Relaxed structures: Fm-3m GeTe(110) on I4/mmm Bi2O2Se(103)

4 cells of GeTe(110) on 3 of Bi2O2Se(103), with [1-1-1] along [3-3-1]; the film is strained by +0.4% and −2.0% in the plane and +1.5% along its normal. The learned potential PET-MAD placed the film on the substrate, for up to three pairs of terminations. DFT then relaxed up to 6 Å on each side of the interface, with the rest of the substrate held and the rest of the film rigid, and the same atoms of each slab alone.

The interface (48 Bi, 44 Ge, 48 O, 24 Se and 44 Te atoms), relaxed in r2SCAN+rVV10:
208
Lattice="-5.8267 -8.4443 0 5.8267 -8.4443 0 0 0 57.6" pbc="T T F"
O -1.971 -10.204 6.577
O 1.914 -10.204 6.577
O -0.029 -1.759 6.577
Bi -1.965 -12.443 7.106
Bi 1.919 -12.443 7.106
Bi -0.023 -3.998 7.106
Se -0.012 -14.897 7.371
Bi -3.964 -9.367 7.411
Bi -0.08 -9.367 7.411
Bi 3.804 -9.367 7.411
Se -1.955 -6.453 7.371
Se 1.93 -6.453 7.371
O -0.02 -11.511 7.915
O -1.963 -3.067 7.915
O 1.922 -3.067 7.915
O -1.952 -12.75 9.301
O 1.933 -12.75 9.301
O -0.009 -4.306 9.301
Bi -3.889 -6.596 9.705
Bi -0.004 -6.596 9.705
Bi 3.88 -6.596 9.705
Se -1.916 -9.255 9.935
Se 1.968 -9.255 9.935
Se 0.026 -0.81 9.935
Bi -0.011 -11.906 10.254
Bi -1.953 -3.462 10.254
Bi 1.931 -3.462 10.254
O -0.008 -14.091 10.722
O -1.95 -5.647 10.722
O 1.934 -5.647 10.722
O -3.885 -7.039 12.086
O 0 -7.039 12.086
O 3.885 -7.039 12.086
Bi -3.884 -9.292 12.622
Bi 0 -9.292 12.622
Bi 3.885 -9.292 12.622
Se -1.942 -11.931 12.789
Se 1.942 -11.931 12.789
Se 0 -3.487 12.789
Bi 0 -14.57 12.957
Bi -1.942 -6.126 12.957
Bi 1.942 -6.126 12.957
O 0 -16.823 13.492
O -1.942 -8.379 13.492
O 1.942 -8.379 13.492
O -3.884 -9.719 14.898
O 0 -9.719 14.898
O 3.885 -9.719 14.898
Bi 0 -11.972 15.433
Bi -1.942 -3.528 15.433
Bi 1.942 -3.528 15.433
Se -3.884 -6.167 15.601
Se 0 -6.167 15.601
Se 3.885 -6.167 15.601
Bi -1.942 -8.806 15.768
Bi 1.942 -8.806 15.768
Bi 0 -0.362 15.768
O -1.942 -11.059 16.304
O 1.942 -11.059 16.304
O 0 -2.615 16.304
O 0 -12.4 17.709
O -1.942 -3.955 17.709
O 1.942 -3.955 17.709
Bi 0 -14.653 18.245
Bi -1.942 -6.208 18.245
Bi 1.942 -6.208 18.245
Se -3.884 -8.848 18.412
Se 0 -8.848 18.412
Se 3.885 -8.848 18.412
Bi -1.942 -11.487 18.58
Bi 1.942 -11.487 18.58
Bi 0 -3.042 18.58
O -1.942 -13.74 19.115
O 1.942 -13.74 19.115
O 0 -5.295 19.115
O 0 -15.08 20.521
O -1.942 -6.636 20.521
O 1.942 -6.636 20.521
Bi -1.942 -8.889 21.056
Bi 1.942 -8.889 21.056
Bi 0 -0.444 21.056
Se 0 -11.528 21.224
Se -1.942 -3.084 21.224
Se 1.942 -3.084 21.224
Bi -3.885 -5.723 21.391
Bi 0 -5.723 21.391
Bi 3.885 -5.723 21.391
O -3.884 -7.976 21.927
O 0 -7.976 21.927
O 3.885 -7.976 21.927
O -1.95 -9.3 23.311
O 1.957 -9.327 23.331
O -0.013 -0.889 23.295
Bi 1.936 -11.519 23.84
Bi -1.996 -11.521 23.855
Bi -0.016 -3.233 23.991
Se 0.025 -14.198 24.06
Se -1.932 -5.744 24.096
Se 1.958 -5.749 24.056
Bi 3.919 -8.464 24.21
Bi -3.941 -8.386 24.182
Bi -0.028 -8.377 24.199
O -3.896 -10.608 24.742
O -0.021 -10.642 24.683
O 3.882 -10.689 24.77
O 1.919 -11.952 26.137
O -2.042 -11.983 26.152
O 0.058 -3.557 26.243
Bi -1.828 -14.09 26.526
Bi 1.824 -14.114 26.556
Se -1.921 -8.458 26.734
Se 0.006 -0.14 26.661
Se 1.984 -8.578 26.909
Bi -0.045 -10.975 26.982
Bi -4.101 -10.703 26.992
Bi 3.891 -11.101 27.093
Bi -0.393 -6.052 27.053
O -0.025 -13.287 27.416
O -2.131 -4.923 27.558
O 2.645 -5.468 28.396
Ge 2.577 -7.323 29.184
Ge -3.044 -12.384 29.541
Te -0.075 -7.174 29.848
Te 0.062 -3.035 29.809
Te -0.08 -15.668 29.966
Te -0.083 -11.464 30.121
Ge 2.621 -11.472 30.123
Ge -3.193 -7.231 30.065
Ge -0.093 -5.213 31.821
Ge -0.139 -0.997 31.766
Ge -0.152 -13.825 31.94
Te 2.884 -9.386 31.872
Te -2.957 -9.273 31.906
Te 2.867 -5.219 31.945
Te -2.944 -5.09 31.896
Ge -0.168 -9.47 31.976
Ge -3.114 -11.64 34.031
Te -0.03 -7.205 34.045
Te -0.035 -15.738 34.087
Ge 2.744 -11.512 34.109
Te -0.037 -11.424 34.063
Ge -3.084 -7.455 34.095
Ge 2.713 -7.411 34.143
Te -0.026 -3.02 34.059
Ge -0.12 -13.787 36.128
Ge -0.12 -9.565 36.128
Te -2.943 -9.358 36.115
Te 2.884 -9.358 36.115
Ge -0.12 -5.343 36.128
Te -2.943 -5.136 36.115
Te 2.884 -5.136 36.115
Ge -0.12 -1.121 36.128
Te -0.029 -15.692 38.249
Te -0.029 -11.469 38.249
Te -0.029 -7.247 38.249
Te -0.029 -3.025 38.249
Ge -3.034 -11.676 38.262
Ge 2.793 -11.676 38.262
Ge -3.034 -7.454 38.262
Ge 2.793 -7.454 38.262
Ge -0.12 -13.787 40.396
Ge -0.12 -9.565 40.396
Te -2.943 -9.358 40.383
Te 2.884 -9.358 40.383
Ge -0.12 -5.343 40.396
Te -2.943 -5.136 40.383
Te 2.884 -5.136 40.383
Ge -0.12 -1.121 40.396
Te -0.029 -15.692 42.517
Ge -3.034 -11.676 42.53
Ge 2.793 -11.676 42.53
Te -0.029 -11.469 42.517
Ge -3.034 -7.454 42.53
Ge 2.793 -7.454 42.53
Te -0.029 -7.247 42.517
Te -0.029 -3.025 42.517
Ge -0.12 -13.787 44.664
Ge -0.12 -9.565 44.664
Te -2.943 -9.358 44.651
Te 2.884 -9.358 44.651
Ge -0.12 -5.343 44.664
Te -2.943 -5.136 44.651
Te 2.884 -5.136 44.651
Ge -0.12 -1.121 44.664
Ge -3.13 -11.588 46.61
Ge 2.696 -11.588 46.61
Ge -3.13 -7.366 46.61
Ge 2.696 -7.365 46.61
Te -0.022 -15.699 46.717
Te -0.022 -11.477 46.717
Te -0.022 -7.255 46.717
Te -0.022 -3.033 46.717
Te -2.928 -9.324 48.835
Te 2.899 -9.324 48.835
Te -2.928 -5.102 48.835
Te 2.899 -5.102 48.835
Ge -0.115 -13.639 49.11
Ge -0.115 -9.417 49.11
Ge -0.115 -5.195 49.11
Ge -0.115 -0.973 49.11
Ge -3.129 -11.467 50.671
Ge 2.698 -11.467 50.671
Ge -3.129 -7.245 50.671
Ge 2.698 -7.245 50.671
Te 0.007 -15.689 51.005
Te 0.007 -11.467 51.005
Te 0.007 -7.245 51.005
Te 0.007 -3.023 51.005

The strained slab of Fm-3m GeTe(110) alone (44 Ge and 44 Te atoms), relaxed in r2SCAN+rVV10:
88
Lattice="-5.8267 -8.4443 0 5.8267 -8.4443 0 0 0 34.56" pbc="T T F"
Te 0.004 -15.651 6.669
Te 0.004 -11.429 6.669
Te 0.004 -7.207 6.668
Te 0.004 -2.985 6.669
Ge -3.128 -11.422 7.01
Ge 2.698 -11.422 7.01
Ge -3.128 -7.2 7.01
Ge 2.698 -7.2 7.01
Ge -0.095 -13.601 8.545
Ge -0.095 -9.378 8.544
Ge -0.095 -5.157 8.545
Ge -0.095 -0.935 8.545
Te -2.929 -9.289 8.816
Te 2.898 -9.289 8.816
Te -2.929 -5.067 8.816
Te 2.898 -5.067 8.816
Te -0.022 -15.672 10.947
Te -0.023 -11.449 10.947
Te -0.021 -7.227 10.947
Te -0.023 -3.005 10.947
Ge -3.152 -11.568 11.087
Ge 2.675 -11.568 11.087
Ge -3.151 -7.346 11.087
Ge 2.676 -7.346 11.087
Ge -0.12 -13.776 13.017
Ge -0.12 -9.554 13.017
Te -2.942 -9.347 13.005
Te 2.885 -9.347 13.005
Ge -0.12 -5.332 13.017
Te -2.942 -5.125 13.005
Te 2.885 -5.125 13.005
Ge -0.12 -1.109 13.017
Te -0.029 -15.681 15.139
Te -0.029 -11.458 15.139
Te -0.029 -7.236 15.139
Te -0.029 -3.014 15.139
Ge -3.033 -11.665 15.151
Ge 2.794 -11.665 15.151
Ge -3.033 -7.443 15.151
Ge 2.794 -7.443 15.151
Ge -0.12 -13.776 17.285
Ge -0.12 -9.554 17.285
Te -2.942 -9.347 17.273
Te 2.885 -9.347 17.273
Ge -0.12 -5.332 17.285
Te -2.942 -5.125 17.273
Te 2.885 -5.125 17.273
Ge -0.12 -1.109 17.285
Te -0.029 -15.681 19.407
Ge -3.033 -11.665 19.419
Ge 2.794 -11.665 19.419
Te -0.029 -11.458 19.407
Ge -3.033 -7.443 19.419
Ge 2.794 -7.443 19.419
Te -0.029 -7.236 19.407
Te -0.029 -3.014 19.407
Te -2.942 -9.347 21.541
Te 2.885 -9.347 21.541
Te -2.942 -5.125 21.541
Te 2.885 -5.125 21.541
Ge -0.12 -13.776 21.553
Ge -0.12 -9.554 21.553
Ge -0.12 -5.332 21.553
Ge -0.12 -1.109 21.553
Ge -3.13 -11.577 23.499
Ge 2.697 -11.577 23.499
Ge -3.13 -7.354 23.499
Ge 2.697 -7.354 23.499
Te -0.021 -15.688 23.606
Te -0.021 -11.466 23.606
Te -0.021 -7.244 23.606
Te -0.021 -3.022 23.606
Te -2.927 -9.313 25.725
Te 2.9 -9.313 25.725
Te -2.927 -5.091 25.725
Te 2.9 -5.091 25.725
Ge -0.115 -13.628 25.999
Ge -0.115 -9.406 25.999
Ge -0.115 -5.184 25.999
Ge -0.115 -0.962 25.999
Ge -3.128 -11.456 27.56
Ge 2.699 -11.456 27.56
Ge -3.128 -7.234 27.56
Ge 2.699 -7.234 27.56
Te 0.008 -15.678 27.894
Te 0.008 -11.456 27.894
Te 0.008 -7.234 27.894
Te 0.008 -3.012 27.894
